Relaxed surfaces of TiZn4 (Imma)

Miller indices refer to the conventional cell with roughly a = 4.1 Å, b = 5.5 Å, c = 12.7 Å. A slab's termination, or an adsorbate's site, needn't be the most stable one. Unless it was free, the lattice is the bulk crystal's, which may come from another functional.

A (011) slab (12 Ti and 48 Zn atoms), relaxed in PBEsol:
60
Lattice="7.2097 0 0 -2.3277 7.8556 0 0 0 29.8686" pbc="T T F"
Zn 3.954 7.584 7.644
Zn -1.203 6.144 8.247
Zn 0.004 2.053 8.261
Zn 1.561 6.876 8.271
Zn 2.803 2.967 8.353
Zn 0.998 4.557 8.812
Zn 2.168 0.657 8.863
Ti 4.826 1.395 9.171
Ti 3.633 5.388 9.154
Zn 5.971 3.915 9.788
Zn 4.866 7.846 10.132
Ti 1.103 2.479 10.618
Ti -0.024 6.39 10.596
Zn 3.805 3.273 10.826
Zn 2.592 7.173 10.859
Zn 2.057 4.868 11.349
Zn 3.232 0.977 11.352
Zn 5.898 1.768 11.702
Zn 4.761 5.662 11.698
Zn -0.131 4.241 12.395
Zn 1.107 0.324 12.48
Zn 2.213 2.795 13.121
Zn 1.045 6.718 13.12
Zn 4.89 3.585 13.426
Zn 3.749 7.521 13.42
Zn 3.161 5.214 13.936
Zn 4.328 1.279 13.951
Ti -0.196 2.083 14.222
Ti -1.367 6 14.227
Zn 0.938 4.555 14.91
Zn 2.114 0.622 14.959
Ti 3.248 3.094 15.647
Ti 2.092 7.033 15.641
Zn 5.934 3.899 15.917
Zn 4.773 7.819 15.932
Zn 5.372 1.592 16.443
Zn 4.186 5.512 16.449
Zn 0.839 2.382 16.748
Zn -0.32 6.315 16.748
Zn 1.946 4.853 17.389
Zn 3.184 0.936 17.473
Zn 4.365 3.409 18.167
Zn 3.174 7.37 18.171
Zn 0.995 0.309 18.519
Zn -0.18 4.201 18.516
Zn 6.458 1.905 19.043
Zn 5.342 5.86 19.01
Ti 1.949 2.698 19.251
Ti 0.749 6.643 19.273
Zn 3.069 5.187 19.736
Zn 4.291 1.263 20.08
Ti 5.437 3.782 20.698
Ti 4.301 7.644 20.714
Zn 0.885 4.52 21.005
Zn 2.054 0.62 21.057
Zn 0.249 2.21 21.516
Zn 3.049 3.124 21.607
Zn -0.836 6.156 21.598
Zn 1.928 6.889 21.621
Zn 3.981 5.449 22.224

A (121) slab (10 Ti and 40 Zn atoms), relaxed in PBEsol:
50
Lattice="7.2097 0 0 -2.7737 8.8233 0 0 0 24.648" pbc="T T F"
Zn 4.867 0.916 7.376
Zn 0.013 5.453 7.388
Zn -0.399 7.861 7.527
Zn 0.036 2.829 7.723
Ti 2.203 7.117 7.719
Zn 2.189 4.332 7.886
Zn -2.702 8.796 7.879
Ti 2.367 1.618 8.145
Zn 4.479 3.295 8.066
Zn 4.665 6.109 8.101
Zn -1.063 4.34 9.591
Zn 1.029 8.618 9.58
Ti 6.05 1.587 9.769
Zn 1.059 6.024 9.898
Zn 3.377 7.655 10.122
Zn 1.185 3.197 10.17
Ti 3.483 4.824 10.242
Zn 1.278 0.42 10.351
Zn 3.425 2.055 10.505
Zn -1.584 6.542 10.539
Zn 5.143 3.155 11.785
Zn 0.122 7.559 11.944
Zn 5.006 0.437 12.088
Ti 0.01 4.834 12.08
Zn 0.11 2.026 12.324
Zn 2.328 6.438 12.324
Zn 2.423 3.616 12.56
Ti 4.645 8.042 12.568
Zn 4.533 5.317 12.704
Zn 2.286 0.897 12.863
Zn 4.004 1.997 14.143
Zn -0.97 6.333 14.109
Zn -1.059 3.632 14.297
Ti 1.173 8.052 14.406
Zn 6.244 0.855 14.478
Zn 1.279 5.22 14.526
Zn 3.596 6.852 14.75
Ti 1.379 2.465 14.879
Zn 3.626 4.258 15.068
Zn -1.491 8.536 15.057
Ti 5.062 2.434 16.503
Zn -0.009 6.767 16.547
Zn 2.95 0.757 16.582
Zn 0.148 4.079 16.769
Zn 2.466 8.544 16.762
Zn 0.183 1.224 16.925
Ti 2.453 5.759 16.929
Zn 5.054 5.015 17.121
Zn 2.562 3.136 17.272
Zn 4.642 7.423 17.26

A (105) slab (10 Ti and 40 Zn atoms), relaxed in PBEsol:
50
Lattice="5.5137 0 0 -2.7568 12.0446 0 0 0 23.535" pbc="T T F"
Zn -0.008 0.36 7.305
Zn 2.76 0.359 7.307
Zn -0.032 9.864 7.345
Zn 2.789 9.865 7.344
Zn 1.376 2.516 7.436
Zn -0.099 5.067 7.49
Zn 2.853 5.067 7.491
Ti 4.132 2.657 7.552
Zn -1.379 7.58 7.599
Ti 1.378 7.572 7.665
Zn -1.379 11.17 9.421
Ti 1.378 11.205 9.439
Zn -0.025 1.561 9.64
Zn 2.78 1.561 9.64
Ti 1.378 4.036 9.572
Zn 0.025 6.428 9.632
Zn 2.731 6.428 9.633
Zn 2.729 8.876 9.649
Zn 0.027 8.876 9.65
Zn 4.135 4.121 9.834
Zn 0.075 2.919 11.733
Zn 2.681 2.919 11.733
Zn -1.378 7.679 11.704
Ti 1.379 7.73 11.72
Ti 1.378 0.537 11.815
Zn 4.135 0.588 11.831
Zn 0.076 5.348 11.802
Zn 2.682 5.348 11.802
Zn 0 10.156 11.767
Zn 2.757 10.156 11.767
Zn 4.136 4.147 13.701
Zn 0.026 1.839 13.902
Zn 2.732 1.839 13.903
Zn -0.023 6.706 13.895
Zn 2.782 6.707 13.895
Zn -0.027 11.436 13.885
Zn 2.784 11.435 13.886
Ti 1.379 4.232 13.963
Ti -1.378 9.107 14.096
Zn 1.379 9.142 14.114
Ti 1.379 0.696 15.87
Zn 4.136 0.687 15.936
Zn -0.096 3.2 16.044
Zn 2.856 3.2 16.045
Ti 4.138 5.61 15.983
Zn 1.381 5.751 16.099
Zn -0.003 7.908 16.228
Zn 2.765 7.907 16.23
Zn 0.032 10.447 16.19
Zn 2.725 10.447 16.191

A (001) slab (4 Ti and 16 Zn atoms), relaxed in PBEsol:
20
Lattice="4.0966 0 0 0 5.5137 0 0 0 26.0683" pbc="T T F"
Zn 0 2.759 7.37
Zn 0 5.511 7.37
Zn 2.048 4.135 8.308
Ti 2.048 1.378 8.565
Zn 0 0.046 9.907
Zn 0 2.711 9.907
Ti 2.048 4.135 11.114
Zn 2.048 1.378 11.319
Zn 0 2.822 12.392
Zn 0 5.449 12.392
Zn 2.048 2.822 13.677
Zn 2.048 5.449 13.677
Zn 0 1.378 14.749
Ti 0 4.135 14.954
Zn 2.048 0.046 16.161
Zn 2.048 2.711 16.161
Ti 0 1.378 17.503
Zn 0 4.135 17.76
Zn 2.048 2.759 18.698
Zn 2.048 5.511 18.698

A (123) slab (12 Ti and 48 Zn atoms), relaxed in PBEsol:
60
Lattice="7.2097 0 0 -0.2194 9.8733 0 0 0 26.4329" pbc="T T F"
Zn 4.568 0.027 7.28
Zn 2.31 4.618 7.642
Zn 4.971 5.726 7.781
Zn 3.955 2.384 7.883
Zn 2.147 0.666 7.991
Zn 5.879 8.067 8.124
Zn 6.24 3.499 8.469
Ti 6.718 0.752 8.712
Ti 0.133 5.916 8.906
Zn 2.777 6.722 8.896
Zn 1.396 2.86 9.144
Zn 1.001 8.46 9.075
Ti 3.897 4.277 9.674
Zn 3.769 9.155 9.68
Zn 4.822 1.773 10.324
Zn 4.94 6.75 10.345
Zn 1.747 0.264 10.847
Zn 1.645 4.962 10.849
Ti 6.118 9.208 10.89
Zn 6.248 4.371 10.975
Zn -0.007 1.903 11.254
Zn 0.011 6.765 11.394
Ti 2.568 7.603 11.457
Zn 2.695 2.673 11.565
Zn 3.92 0.223 12.256
Zn 3.758 5.203 12.282
Ti 5.098 2.754 12.892
Zn 4.965 7.665 12.893
Zn 0.527 3.529 13.045
Zn 0.527 8.535 12.955
Zn 6.184 0.341 13.388
Ti 1.614 1.115 13.541
Zn 5.965 5.208 13.478
Zn 1.527 6.077 13.54
Zn 2.791 3.646 14.177
Zn 2.734 8.539 14.151
Zn 4.016 1.196 14.868
Ti 3.924 6.139 14.976
Zn 6.481 6.978 15.039
Zn 6.719 1.967 15.179
Ti 0.374 4.534 15.543
Zn 0.244 9.372 15.457
Zn 4.964 3.605 15.586
Zn 4.847 8.78 15.584
Zn 1.889 2.096 16.109
Zn 1.551 6.993 16.088
Zn 2.723 4.587 16.753
Ti 2.595 9.465 16.759
Zn 5.315 1.01 17.289
Zn 5.491 5.283 17.358
Zn 3.715 7.021 17.537
Ti 6.358 7.827 17.527
Ti -0.007 3.117 17.721
Zn 0.471 0.371 17.964
Zn 0.613 5.676 18.309
Zn 4.565 3.203 18.442
Zn 2.756 1.485 18.55
Zn 1.521 8.016 18.652
Zn 4.181 9.124 18.791
Zn 2.143 3.842 19.153

A (100) slab (10 Ti and 40 Zn atoms), relaxed in PBEsol:
50
Lattice="5.5137 0 0 0 12.6782 0 0 0 22.8932" pbc="T T F"
Zn 2.788 2.611 7.169
Zn 5.483 2.611 7.169
Zn 0.031 10.067 7.169
Zn 2.726 10.067 7.169
Zn 1.378 4.845 7.368
Ti 4.135 5.113 7.436
Ti 1.378 7.565 7.436
Zn 4.135 7.833 7.368
Zn 0 0 7.559
Zn 2.757 0 7.559
Ti 4.135 1.381 9.387
Zn 1.378 1.453 9.403
Zn 2.777 3.813 9.377
Zn 5.494 3.813 9.377
Zn 0.02 8.866 9.377
Zn 2.737 8.866 9.377
Zn 4.135 11.225 9.403
Ti 1.378 11.297 9.387
Zn 0 6.339 9.474
Zn 2.757 6.339 9.474
Zn 0 0 11.447
Zn 2.757 0 11.447
Zn 2.786 2.52 11.447
Zn 5.485 2.52 11.447
Ti 4.135 4.946 11.447
Zn 1.378 4.957 11.447
Ti 1.378 7.733 11.447
Zn 4.135 7.721 11.447
Zn 0.029 10.158 11.447
Zn 2.728 10.158 11.447
Zn 0 6.339 13.42
Zn 2.757 6.339 13.42
Ti 4.135 1.381 13.506
Zn 1.378 1.453 13.49
Zn 2.777 3.813 13.517
Zn 5.494 3.813 13.517
Zn 0.02 8.866 13.517
Zn 2.737 8.866 13.517
Zn 4.135 11.225 13.49
Ti 1.378 11.297 13.506
Zn 0 0 15.334
Zn 2.757 0 15.334
Zn 1.378 4.845 15.525
Ti 4.135 5.113 15.457
Ti 1.378 7.565 15.457
Zn 4.135 7.833 15.525
Zn 2.788 2.611 15.724
Zn 5.483 2.611 15.724
Zn 0.031 10.067 15.724
Zn 2.726 10.067 15.724

A (101) slab (12 Ti and 48 Zn atoms), relaxed in PBEsol:
60
Lattice="5.5137 0 0 0 13.3237 0 0 0 26.3945" pbc="T T F"
Zn 0.098 13.183 7.629
Zn 2.659 13.183 7.629
Zn 2.765 2.491 8.034
Zn 5.505 2.491 8.034
Zn 2.807 9.065 8.032
Zn 5.464 9.065 8.032
Zn 4.135 11.276 8.76
Zn 1.378 4.637 8.905
Ti 4.135 4.781 8.922
Ti 1.378 11.253 8.915
Ti 4.135 0.679 9.67
Ti 1.378 7.339 9.675
Zn 4.135 7.372 9.727
Zn 1.378 0.729 9.821
Zn 2.789 3.022 10.476
Zn 5.482 3.022 10.476
Zn 0.004 9.652 10.48
Zn 2.753 9.652 10.48
Zn 2.764 5.419 11.238
Zn 5.507 5.419 11.238
Zn 2.761 12.056 11.24
Zn 5.509 12.056 11.24
Zn 2.799 1.141 12.02
Zn 5.471 1.141 12.02
Zn 0.041 7.792 12.022
Zn 2.716 7.792 12.022
Zn 1.378 3.44 12.788
Ti 4.135 3.491 12.794
Zn 4.135 10.097 12.8
Ti 1.378 10.153 12.777
Ti 1.378 6.053 13.617
Zn 4.135 6.109 13.595
Ti 4.135 12.716 13.6
Zn 1.378 12.767 13.607
Zn 2.799 1.742 14.375
Zn 5.471 1.742 14.375
Zn 0.041 8.415 14.373
Zn 2.716 8.415 14.373
Zn 2.761 4.151 15.155
Zn 5.509 4.151 15.155
Zn 2.764 10.787 15.157
Zn 5.507 10.787 15.157
Zn 0.004 6.555 15.915
Zn 2.753 6.555 15.915
Zn 2.789 13.185 15.918
Zn 5.482 13.185 15.918
Zn 1.378 2.154 16.573
Ti 4.135 2.204 16.725
Zn 4.135 8.835 16.668
Ti 1.378 8.867 16.72
Ti 1.378 4.954 17.48
Ti 4.135 11.426 17.473
Zn 1.378 11.57 17.489
Zn 4.135 4.931 17.635
Zn 2.765 0.392 18.361
Zn 5.505 0.392 18.361
Zn 2.807 7.142 18.362
Zn 5.464 7.142 18.362
Zn 0.098 3.024 18.766
Zn 2.659 3.024 18.766

A (120) slab (18 Ti and 72 Zn atoms), relaxed in PBEsol:
90
Lattice="9.8757 0 0 0 12.6782 0 0 0 23.9013" pbc="T T F"
Zn 8.443 0.046 7.444
Zn 3.46 2.509 7.449
Zn 8.593 2.642 7.389
Zn 3.655 10.036 7.389
Zn 8.397 10.17 7.449
Zn 3.505 12.633 7.444
Ti 1.023 1.325 7.512
Zn 5.778 1.297 7.492
Zn 0.84 11.381 7.492
Ti 5.961 11.353 7.512
Zn 1.475 3.956 7.73
Zn 6.413 8.722 7.73
Zn 6.605 3.86 8.331
Zn 1.668 8.818 8.331
Zn 4.006 4.962 8.574
Ti 9.036 5.007 8.605
Zn 1.66 6.276 8.56
Zn 6.598 6.402 8.56
Ti 4.099 7.671 8.605
Zn 8.943 7.717 8.574
Ti 7.445 1.383 9.584
Zn 0.2 2.68 9.641
Zn 5.137 9.999 9.641
Ti 2.507 11.295 9.584
Zn 4.942 2.533 9.654
Zn 0.004 10.145 9.654
Zn 0.029 0.077 9.768
Zn 2.475 1.358 9.756
Zn 7.413 11.32 9.756
Zn 4.967 12.602 9.768
Ti 5.68 4.969 10.735
Ti 0.742 7.71 10.735
Zn 3.196 3.8 10.834
Zn 8.179 3.791 10.751
Zn 3.241 8.887 10.751
Zn 8.134 8.878 10.834
Zn 0.75 4.986 10.851
Zn 3.19 6.333 10.855
Zn 8.128 6.345 10.855
Zn 5.688 7.692 10.851
Zn 6.464 2.498 11.851
Zn 1.526 10.18 11.851
Zn 1.539 0 11.951
Zn 6.477 0 11.951
Ti 4.008 1.362 11.951
Zn 8.946 1.397 11.951
Zn 1.552 2.498 12.05
Zn 6.49 10.18 12.05
Zn 4.008 11.282 11.951
Ti 8.946 11.316 11.951
Zn 4.826 6.333 13.046
Zn 9.764 6.345 13.046
Zn 4.82 3.8 13.068
Zn 7.266 4.986 13.05
Zn 2.328 7.692 13.05
Zn 9.758 8.878 13.068
Zn 9.713 3.791 13.151
Ti 2.336 4.969 13.166
Ti 7.274 7.71 13.166
Zn 4.775 8.887 13.151
Zn 7.987 0.077 14.134
Zn 5.541 1.358 14.145
Zn 0.604 11.32 14.145
Zn 3.049 12.602 14.134
Zn 3.074 2.533 14.247
Zn 8.012 10.145 14.247
Ti 0.571 1.383 14.317
Zn 7.817 2.68 14.26
Zn 2.879 9.999 14.26
Ti 5.509 11.295 14.317
Zn 4.011 4.962 15.327
Ti 8.855 5.007 15.296
Zn 6.356 6.276 15.341
Zn 1.418 6.402 15.341
Ti 3.918 7.671 15.296
Zn 8.948 7.717 15.327
Zn 1.411 3.86 15.57
Zn 6.349 8.818 15.57
Zn 6.541 3.956 16.171
Zn 1.603 8.722 16.171
Zn 2.238 1.297 16.409
Ti 6.993 1.325 16.389
Ti 2.055 11.353 16.389
Zn 7.176 11.381 16.409
Zn 9.449 0.046 16.458
Zn 4.557 2.509 16.453
Zn 9.299 2.642 16.512
Zn 4.361 10.036 16.512
Zn 9.494 10.17 16.453
Zn 4.511 12.633 16.458

A (011) slab (6 Ti and 24 Zn atoms), relaxed in PBEsol with the first 12 atoms held:
30
Lattice="4.0966 0 0 2.0483 6.9126 0 0 0 29.1596" pbc="T T F"
Zn 4.097 6.186 11.697
Zn 4.097 1.099 12.406
Zn 2.048 2.925 13.115
Zn 2.048 5.719 13.438
Zn 4.097 4.518 13.961
Ti 2.048 0.408 14.21
Zn 4.097 2.199 14.934
Ti 2.048 3.99 15.659
Zn 2.048 6.793 15.908
Zn 4.097 5.592 16.43
Zn 2.048 1.472 16.753
Zn 4.097 3.298 17.462
Zn 2.048 5.889 7.635
Zn 2.048 0.569 8.241
Zn 2.048 3.417 8.24
Zn 4.097 2.224 8.804
Ti 4.097 4.998 9.131
Zn 2.048 6.909 10.031
Ti 2.048 1.814 10.597
Zn 2.048 4.553 10.819
Zn 4.097 3.386 11.361
Zn 2.048 5.139 18.16
Zn 4.097 1.027 18.505
Zn 4.097 6.73 18.999
Ti 2.048 2.621 19.256
Zn 4.097 4.464 20.046
Ti 2.048 6.283 20.67
Zn 4.097 2.069 21.018
Zn 2.048 0.823 21.551
Zn 2.048 3.733 21.55

A (112) slab (16 Ti and 64 Zn atoms), relaxed in PBEsol:
80
Lattice="7.2097 0 0 1.8889 13.6075 0 0 0 26.3758" pbc="T T F"
Zn 7.19 0.288 7.664
Zn 5.969 2.707 7.747
Zn 2.501 0.341 7.815
Zn 4.762 4.981 7.828
Zn 5.772 11.903 7.802
Zn 6.98 9.594 7.888
Zn 3.146 6.813 8.241
Ti 1.115 2.312 8.84
Zn 8.155 11.703 8.762
Zn 3.734 2.816 8.888
Zn 7.081 4.785 8.863
Ti 5.796 7.298 8.921
Ti 2.118 9.188 8.942
Zn 4.73 9.708 8.941
Ti 4.91 0.475 8.968
Zn 2.223 4.531 9.808
Zn 3.218 11.44 9.827
Zn 1.062 6.934 10.071
Zn 0.087 0.173 10.3
Zn 2.699 0.748 10.413
Zn 5.999 2.627 10.402
Zn 4.772 5.223 10.473
Zn 3.698 7.655 10.522
Zn 6.968 9.369 10.453
Zn 5.766 11.987 10.462
Zn 1.089 2.317 11.469
Zn 2.023 9.102 11.547
Ti 7.212 4.795 11.583
Ti 8.181 11.586 11.59
Ti 3.707 3.049 11.733
Zn 4.918 0.536 11.761
Zn 5.88 7.332 11.751
Ti 4.646 9.874 11.777
Zn 2.643 5.536 12.032
Zn 3.609 12.373 12.073
Zn 7.133 0.181 12.922
Zn 8.083 6.968 12.856
Zn 6.128 2.715 13.098
Zn 7.061 9.54 13.115
Zn 4.868 5.253 13.18
Zn 5.841 12.064 13.195
Zn 2.692 0.994 13.277
Zn 3.647 7.777 13.261
Zn 1.687 3.528 13.454
Zn 2.626 10.348 13.52
Zn 7.099 4.943 14.303
Zn 8.065 11.781 14.344
Ti 5.113 0.66 14.642
Zn 3.901 3.173 14.615
Ti 6.062 7.443 14.599
Zn 4.828 9.985 14.625
Ti 2.527 5.731 14.786
Zn 1.476 8.215 14.829
Ti 3.496 12.521 14.793
Zn 0.521 1.392 14.907
Zn 4.943 5.329 15.914
Zn 3.74 7.947 15.923
Zn 7.01 9.662 15.854
Zn 5.936 12.093 15.903
Zn 2.821 1.082 15.974
Zn 6.121 2.961 15.963
Zn 1.523 3.536 16.076
Zn 2.437 10.382 16.304
Zn 7.49 5.876 16.549
Zn 8.485 12.785 16.568
Ti 3.91 3.234 17.408
Zn 5.979 7.608 17.435
Ti 1.381 8.128 17.434
Zn 5.086 0.893 17.488
Ti 0.495 1.397 17.536
Ti 4.912 10.019 17.454
Zn 3.627 12.532 17.513
Zn 2.553 5.614 17.614
Zn 7.562 10.504 18.135
Zn 3.729 7.722 18.488
Zn 5.946 12.336 18.548
Zn 2.851 1.002 18.628
Zn 6.319 3.368 18.561
Zn 4.936 5.413 18.574
Zn 1.629 3.421 18.712

A (132) slab (14 Ti and 56 Zn atoms), relaxed in PBEsol with the first 25 atoms held:
70
Lattice="7.2097 0 0 -1.6098 12.2508 0 0 0 25.9984" pbc="T T F"
Zn 5.581 6.895 11.214
Ti 3.463 5.202 11.294
Ti 6.075 1.953 11.413
Zn 1.164 3.578 11.353
Zn 3.957 0.26 11.493
Zn 3.387 2.576 11.968
Zn 1.279 0.85 12.115
Zn 2.213 9.883 12.213
Zn 4.546 11.492 12.164
Zn 0.105 8.157 12.359
Zn -0.465 10.473 12.835
Ti 4.626 8.78 12.915
Ti 0.029 5.531 13.034
Zn 2.328 7.155 12.975
Zn 5.121 3.838 13.114
Zn 4.551 6.153 13.59
Zn 2.442 4.428 13.736
Zn 4.987 1.21 13.834
Zn 0.11 2.819 13.785
Zn 1.268 11.735 13.981
Ti 0.19 0.107 14.536
Zn 2.309 1.799 14.456
Zn 3.492 10.733 14.596
Zn -0.925 7.416 14.735
Ti 1.193 9.109 14.655
Zn 2.051 9.474 7.535
Zn 4.348 11.228 7.567
Zn 1.601 11.925 7.943
Zn -0.45 7.632 8.062
Ti -0.447 10.29 8.125
Zn 4.448 8.572 8.196
Zn -0.024 5.238 8.33
Ti 2.147 6.96 8.312
Zn 4.606 6.029 8.914
Zn 4.996 0.989 9.05
Zn 2.18 4.264 8.995
Zn 0.018 2.722 9.103
Zn 4.466 3.341 9.387
Zn 0.051 0.051 9.718
Ti 2.386 1.569 9.674
Ti 3.276 10.585 9.809
Zn 1.005 8.806 9.876
Zn 0.622 11.201 10.362
Zn 5.693 9.522 10.5
Zn 3.328 7.926 10.6
Zn 6.129 4.587 10.708
Zn 1.047 6.3 10.668
Zn 3.607 7.995 15.273
Zn 5.72 9.731 15.254
Zn 1.311 6.374 15.365
Zn 6.172 4.795 15.451
Zn 4.007 3.116 15.594
Zn 6.259 2.097 16.034
Zn 3.649 5.505 16.082
Ti 1.406 3.712 16.177
Ti 3.888 0.496 16.282
Zn 0.187 10.966 16.565
Zn 1.245 1.059 16.897
Zn 4.627 11.63 16.914
Zn 0.043 8.246 17.033
Zn 2.477 10.027 16.958
Ti 2.511 7.347 17.643
Zn 4.688 9.044 17.611
Ti 5.092 3.982 17.842
Zn 0.199 5.68 17.77
Zn 5.108 6.647 17.901
Zn 2.968 2.376 18.081
Zn 5.341 1.408 18.392
Zn 0.229 2.96 18.4
Zn 2.572 4.828 18.435

A (103) slab (16 Ti and 64 Zn atoms), relaxed in PBEsol:
80
Lattice="5.5137 0 0 0 17.6572 0 0 0 26.4658" pbc="T T F"
Zn 0.103 17.43 7.531
Zn 2.654 17.43 7.531
Zn 4.135 15.165 8.009
Zn 1.378 6.354 8.066
Ti 1.378 15.217 8.053
Ti 4.135 6.699 8.157
Zn 2.834 4.32 8.381
Zn 5.436 4.32 8.381
Zn 2.799 13.006 8.398
Zn 5.471 13.006 8.398
Zn 2.806 1.886 8.997
Zn 5.465 1.886 8.997
Zn 2.76 10.568 8.98
Zn 5.511 10.568 8.98
Ti 4.135 17.222 9.737
Ti 1.378 8.35 9.775
Zn 4.135 8.573 9.943
Zn 1.378 17.27 9.928
Zn 2.795 5.989 10.38
Zn 5.475 5.989 10.38
Zn 0.013 14.791 10.353
Zn 2.744 14.791 10.353
Zn 1.378 3.557 10.661
Zn 4.135 12.333 10.743
Ti 1.378 12.419 10.697
Ti 4.135 3.615 10.806
Zn 2.784 1.351 11.448
Zn 5.486 1.351 11.448
Zn 0.05 10.197 11.48
Zn 2.707 10.197 11.48
Zn 0.052 7.821 12.069
Zn 2.704 7.821 12.069
Zn 2.815 16.634 12.058
Zn 5.456 16.634 12.058
Ti 1.378 5.5 12.667
Zn 4.135 5.556 12.742
Ti 4.135 14.316 12.692
Zn 1.378 14.374 12.709
Zn 0.014 3.11 13.235
Zn 2.743 3.11 13.235
Zn 0.014 11.97 13.23
Zn 2.743 11.97 13.23
Zn 4.135 9.524 13.724
Zn 1.378 0.706 13.757
Ti 4.135 0.765 13.774
Ti 1.378 9.581 13.799
Zn 0.052 7.259 14.397
Zn 2.704 7.259 14.397
Zn 2.815 16.104 14.408
Zn 5.456 16.104 14.408
Zn 0.05 4.883 14.986
Zn 2.707 4.883 14.986
Zn 2.784 13.73 15.018
Zn 5.486 13.73 15.018
Zn 4.135 2.748 15.722
Ti 4.135 11.465 15.659
Ti 1.378 2.661 15.769
Zn 1.378 11.523 15.805
Zn 0.013 0.29 16.113
Zn 2.744 0.29 16.113
Zn 2.795 9.092 16.086
Zn 5.475 9.092 16.086
Zn 4.135 6.508 16.523
Zn 1.378 15.468 16.538
Ti 1.378 6.731 16.691
Ti 4.135 15.516 16.729
Zn 2.76 4.512 17.486
Zn 5.511 4.512 17.486
Zn 2.806 13.195 17.469
Zn 5.465 13.195 17.469
Zn 2.799 2.074 18.068
Zn 5.471 2.074 18.068
Zn 2.834 10.761 18.085
Zn 5.436 10.761 18.085
Ti 4.135 8.382 18.309
Zn 1.378 8.726 18.4
Ti 1.378 17.521 18.412
Zn 4.135 17.573 18.457
Zn 0.103 15.308 18.935
Zn 2.654 15.308 18.935
